Relaxed structures from a DFT study of the aqueous cleavage of the Si-O bond of Si(OSiH3)F2-OSiH3 (a cluster model of SiO2) by water; 3 further explicit waters

They can include metastable forms and fragments. Learned potentials proposed many of the starting structures.

The reactants' complex (2 F, 14 H, 6 O and 3 Si atoms, singlet), relaxed in B3LYP-D4 in a continuum of water:
25
pbc="F F F"
F -0.539 -1.473 -3.293
Si -0.091 -0.959 -1.844
F -1.316 -0.042 -1.393
O 0.037 -2.244 -0.911
Si 0.53 -3.011 0.473
O 1.235 -0.097 -2.046
Si 2.685 0.475 -1.482
O -2.002 -0.137 1.979
O -0.309 2.672 -0.057
O -2.897 2.093 0.652
O 0.484 0.215 0.91
H 1.9 -2.584 0.828
H 0.514 -4.46 0.173
H -0.417 -2.715 1.569
H 3.608 0.508 -2.638
H 3.21 -0.434 -0.44
H 2.5 1.838 -0.944
H -2.427 0.635 1.527
H -2.428 -0.92 1.599
H 0.117 3.388 0.437
H 0.087 1.84 0.301
H -1.997 2.417 0.398
H -3.263 2.78 1.23
H -0.377 0.031 1.365
H 1.155 0.181 1.607

The products' complex (2 F, 14 H, 6 O and 3 Si atoms, singlet), relaxed in B3LYP-D4 in a continuum of water:
25
pbc="F F F"
F 2.729 0.763 -2.368
Si 1.428 0.581 -1.454
F 0.226 0.608 -2.511
O 1.496 -0.826 -0.722
Si 1.47 -2.42 -0.297
O -1.846 0.05 0.114
Si -2.417 -0.97 -1.056
O -1.44 2.641 -0.34
O -0.497 -0.285 2.468
O 1.479 1.507 2.062
O 1.265 1.835 -0.47
H 1.254 -3.244 -1.507
H 0.375 -2.632 0.674
H 2.773 -2.747 0.323
H -1.325 -1.822 -1.584
H -3.443 -1.85 -0.447
H -3.013 -0.191 -2.169
H -1.759 1.03 -0.064
H -1.635 3.186 0.438
H -0.191 -1.202 2.537
H -0.996 -0.244 1.616
H 0.799 0.809 2.27
H 2.332 1.127 2.326
H -0.462 2.585 -0.378
H 1.397 1.711 0.538

An intermediate (2 F, 14 H, 6 O and 3 Si atoms, singlet), relaxed in B3LYP-D4 in a continuum of water:
25
pbc="F F F"
F 1.826 0.231 -1.254
Si 0.258 -0.262 -0.695
F -1.256 -0.79 -0.099
O -0.145 -0.789 -2.214
Si 0.608 -0.813 -3.679
O -0.098 1.309 -0.234
Si 0.594 2.753 -0.668
O 0.998 -1.264 0.45
O -0.789 1.242 2.539
O -2.122 -2.38 1.962
O -0.02 -1.189 2.825
H 1.841 -1.636 -3.641
H 0.943 0.556 -4.14
H -0.345 -1.422 -4.639
H 0.701 2.866 -2.141
H -0.309 3.812 -0.157
H 1.929 2.923 -0.049
H 1.967 -1.241 0.421
H 0.48 -1.276 1.938
H -0.637 1.341 1.573
H -0.236 1.921 2.957
H -2.971 -2.091 2.334
H -2.026 -1.891 1.117
H -0.885 -1.711 2.651
H -0.306 -0.201 2.841

An intermediate (2 F, 14 H, 6 O and 3 Si atoms, singlet), relaxed in B3LYP-D4 in a continuum of water:
25
pbc="F F F"
F 1.99 -2.062 0.327
Si 0.503 -1.443 -0.209
F -0.231 -2.852 0.156
O 0.464 -0.248 0.919
Si 1.434 0.344 2.112
O 1.057 -1.146 -1.729
Si 2.521 -1.221 -2.491
O -2.042 2.219 1.003
O -1.235 1.609 -1.586
O -1.178 -0.895 -0.82
O -2.948 -0.411 1.055
H 2.754 0.746 1.569
H 1.625 -0.66 3.186
H 0.748 1.534 2.668
H 3.523 -0.385 -1.788
H 3.005 -2.62 -2.566
H 2.316 -0.698 -3.861
H -1.317 2.394 1.626
H -2.674 2.942 1.145
H -1.471 1.967 -0.698
H -0.361 1.978 -1.788
H -1.873 -0.828 -0.09
H -1.16 0.033 -1.218
H -2.76 -0.832 1.908
H -2.691 0.535 1.169

An intermediate (2 F, 14 H, 6 O and 3 Si atoms, singlet), relaxed in B3LYP-D4 in a continuum of water:
25
pbc="F F F"
F -0.192 2.774 0.327
Si -0.773 1.462 -0.445
F -2.048 2.352 -1.097
O -0.149 1.055 -1.912
Si -0.508 1.241 -3.514
O 0.66 0.51 0.272
Si 1.763 -0.424 -0.613
O -1.771 0.451 0.415
O 0.276 -2.087 3.173
O 0.832 0.483 2.75
O -1.34 -2.217 0.986
H -0.48 2.675 -3.888
H 0.532 0.507 -4.269
H -1.842 0.671 -3.816
H 2.587 0.432 -1.486
H 1.053 -1.469 -1.374
H 2.608 -1.043 0.433
H 0.756 0.517 1.332
H -2.717 0.64 0.322
H -0.28 -2.22 2.361
H 1.053 -2.652 3.046
H 0.686 -0.478 2.994
H 1.723 0.708 3.06
H -0.945 -2.618 0.197
H -1.483 -1.271 0.748
